Relaxed crystal structures

TlTe2 (Cmcm), relaxed in r2SCAN+rVV10:
{"group": "Cmcm", "cell": {"a": 11.14, "b": 9.231, "c": 4.235}, "sites": [["Tl", "4c", 0, 0.1622, 0.25], ["Te", "8g", 0.2562, 0.8766, 0.25]]}

ScGeTe3 (R-3), relaxed in r2SCANh:
{"group": "R-3", "cell": {"a": 7.115, "c": 22.223}, "sites": [["Sc", "6c", 0, 0, 0.3336], ["Ge", "6c", 0, 0, 0.0537], ["Te", "18f", -0.0007, 0.3495, 0.0837]]}

ScGeTe3 (P21/m), relaxed in r2SCANh:
{"group": "P2_1/m", "cell": {"a": 7.34, "b": 3.95, "c": 10.623, "beta": 92.72}, "sites": [["Sc", "2e", 0.0718, 0.25, 0.3377], ["Ge", "2e", 0.4108, 0.25, 0.7136], ["Te", "2e", 0.0949, 0.25, 0.8306], ["Te", "2e", 0.3914, 0.25, 0.1708], ["Te", "2e", 0.7544, 0.25, 0.4914]]}
